Relaxed structures from a DFT study of the fcc Ir(111) / C2/m CuAl(010) junction

They can include metastable forms and reference structures, such as a clean host or a free molecule. Learned potentials proposed many of the starting structures, and made any amorphous part.

One of the parted halves (105 Ir atoms), relaxed in r2SCAN with the first 42 atoms held:
105
Lattice="11.9129 0 0 -3.7826 11.2943 0 0 0 33" pbc="T T F"
Ir 10.305 0.13 6.5
Ir 5.587 0.668 6.5
Ir 0.868 1.206 6.5
Ir 8.063 1.744 6.5
Ir 3.344 2.282 6.5
Ir 10.539 2.82 6.5
Ir 5.821 3.357 6.5
Ir 1.102 3.895 6.5
Ir 8.297 4.433 6.5
Ir 3.578 4.971 6.5
Ir -1.14 5.509 6.5
Ir 6.055 6.047 6.5
Ir 1.336 6.584 6.5
Ir 8.531 7.122 6.5
Ir 3.812 7.66 6.5
Ir -0.906 8.198 6.5
Ir 6.288 8.736 6.5
Ir 1.57 9.274 6.5
Ir -3.148 9.811 6.5
Ir 4.046 10.349 6.5
Ir -0.672 10.887 6.5
Ir 8.739 0.32 8.719
Ir 4.021 0.857 8.719
Ir 11.215 1.395 8.719
Ir 6.497 1.933 8.719
Ir 1.779 2.471 8.719
Ir 8.973 3.009 8.719
Ir 4.255 3.546 8.719
Ir -0.464 4.084 8.719
Ir 6.731 4.622 8.719
Ir 2.013 5.16 8.719
Ir 9.207 5.698 8.719
Ir 4.489 6.236 8.719
Ir -0.23 6.773 8.719
Ir 6.965 7.311 8.719
Ir 2.247 7.849 8.719
Ir -2.472 8.387 8.719
Ir 4.723 8.925 8.719
Ir 0.004 9.463 8.719
Ir 7.199 10 8.719
Ir 2.48 10.538 8.719
Ir -2.238 11.076 8.719
Ir 7.174 0.511 10.926
Ir 2.456 1.049 10.927
Ir 9.65 1.587 10.926
Ir 4.932 2.125 10.927
Ir 0.214 2.662 10.927
Ir 7.408 3.201 10.927
Ir 2.689 3.738 10.927
Ir 9.884 4.276 10.927
Ir 5.166 4.814 10.927
Ir 0.447 5.352 10.927
Ir 7.641 5.89 10.927
Ir 2.923 6.427 10.927
Ir -1.795 6.965 10.927
Ir 5.4 7.503 10.927
Ir 0.681 8.041 10.927
Ir 7.876 8.579 10.926
Ir 3.157 9.117 10.926
Ir -1.561 9.654 10.927
Ir 5.634 10.192 10.926
Ir 0.915 10.73 10.927
Ir 8.11 11.268 10.926
Ir 10.327 0.164 13.142
Ir 5.609 0.702 13.143
Ir 0.891 1.24 13.143
Ir 8.085 1.778 13.143
Ir 3.367 2.315 13.143
Ir 10.561 2.854 13.143
Ir 5.843 3.391 13.144
Ir 1.124 3.929 13.143
Ir 8.318 4.467 13.143
Ir 3.6 5.005 13.143
Ir -1.118 5.543 13.144
Ir 6.076 6.081 13.144
Ir 1.358 6.618 13.144
Ir 8.552 7.156 13.143
Ir 3.834 7.694 13.143
Ir -0.884 8.231 13.143
Ir 6.31 8.77 13.143
Ir 1.592 9.307 13.143
Ir -3.126 9.845 13.143
Ir 4.068 10.383 13.143
Ir -0.65 10.921 13.144
Ir 8.768 0.354 15.312
Ir 4.05 0.891 15.313
Ir 11.244 1.43 15.313
Ir 6.526 1.967 15.313
Ir 1.808 2.505 15.313
Ir 9.001 3.044 15.313
Ir 4.284 3.581 15.313
Ir -0.435 4.118 15.313
Ir 6.759 4.657 15.314
Ir 2.041 5.194 15.314
Ir 9.235 5.733 15.314
Ir 4.516 6.27 15.313
Ir -0.201 6.808 15.314
Ir 6.993 7.346 15.314
Ir 2.274 7.883 15.313
Ir -2.443 8.422 15.313
Ir 4.751 8.959 15.313
Ir 0.033 9.497 15.313
Ir 7.227 10.035 15.313
Ir 2.51 10.572 15.313
Ir -2.21 11.111 15.313

One of the parted halves (50 Al and 50 Cu atoms), relaxed in r2SCAN with the first 40 atoms held:
100
Lattice="11.9129 0 0 -3.7826 11.2943 0 0 0 33" pbc="T T F"
Cu 8.417 0.187 23.67
Cu 4.107 0.268 23.67
Al 6.207 1.524 23.67
Al 2.259 1.732 23.67
Al 10.224 1.94 23.67
Cu 0.411 3.196 23.67
Cu 8.014 3.277 23.67
Al 2.85 4.55 23.67
Al 5.733 4.561 23.67
Cu 10.248 4.555 23.67
Cu 0.569 5.834 23.67
Cu 8.172 5.915 23.67
Al -1.641 7.171 23.67
Al 6.324 7.379 23.67
Al 2.376 7.587 23.67
Cu 4.476 8.843 23.67
Cu 0.166 8.924 23.67
Al -2.115 10.208 23.67
Cu 2.4 10.202 23.67
Al 6.915 10.197 23.67
Cu 2.46 0.187 25.702
Cu 10.064 0.268 25.702
Al 0.25 1.524 25.702
Al 8.215 1.732 25.702
Al 4.268 1.94 25.702
Cu 6.367 3.196 25.702
Cu 2.058 3.277 25.702
Al -0.224 4.561 25.702
Cu 4.291 4.555 25.702
Al 8.807 4.55 25.702
Cu 6.525 5.834 25.702
Cu 2.216 5.915 25.702
Al 4.315 7.171 25.702
Al 0.368 7.379 25.702
Al 8.333 7.587 25.702
Cu -1.481 8.843 25.702
Cu 6.123 8.924 25.702
Al 0.959 10.197 25.702
Al 3.842 10.208 25.702
Cu 8.357 10.202 25.702
Al 8.216 1.731 17.493
Al -0.175 4.535 17.497
Al 8.76 4.574 17.497
Al 0.368 7.379 17.493
Al 0.912 10.224 17.497
Al 3.89 10.182 17.498
Cu 9.987 0.137 17.618
Cu 2.484 0.267 17.57
Al 0.224 1.449 17.608
Al 4.295 2.015 17.609
Cu 2.036 3.197 17.57
Cu 6.445 3.326 17.619
Cu 4.292 4.555 17.551
Cu 2.14 5.784 17.618
Cu 6.549 5.914 17.57
Al 4.289 7.095 17.609
Al 8.361 7.662 17.608
Cu 6.101 8.844 17.57
Cu -1.403 8.974 17.618
Cu 8.357 10.203 17.55
Al 6.24 1.545 19.549
Al 10.191 1.919 19.549
Al -1.607 7.192 19.549
Al 2.344 7.565 19.549
Cu 8.386 0.16 19.639
Cu 4.134 0.274 19.638
Al 2.259 1.732 19.604
Cu 0.385 3.189 19.638
Cu 8.046 3.303 19.639
Al 2.842 4.488 19.585
Al 5.742 4.623 19.585
Cu 10.249 4.555 19.562
Cu 0.538 5.807 19.638
Cu 8.2 5.921 19.637
Al 6.325 7.379 19.604
Cu 4.45 8.837 19.638
Cu 0.198 8.951 19.638
Al 6.907 10.135 19.585
Cu 2.401 10.202 19.563
Al -2.106 10.27 19.584
Cu 2.463 0.197 21.642
Cu 10.05 0.238 21.625
Al 0.238 1.508 21.627
Al 8.216 1.732 21.632
Al 4.28 1.956 21.627
Cu 6.381 3.225 21.625
Cu 2.055 3.267 21.642
Al 8.81 4.549 21.643
Al -0.227 4.562 21.643
Cu 4.292 4.555 21.624
Cu 6.529 5.844 21.641
Cu 2.202 5.885 21.625
Al 4.303 7.155 21.627
Al 0.368 7.379 21.632
Al 8.346 7.603 21.627
Cu -1.466 8.872 21.625
Cu 6.12 8.914 21.641
Al 0.962 10.196 21.643
Al 3.838 10.209 21.643
Cu 8.357 10.203 21.624
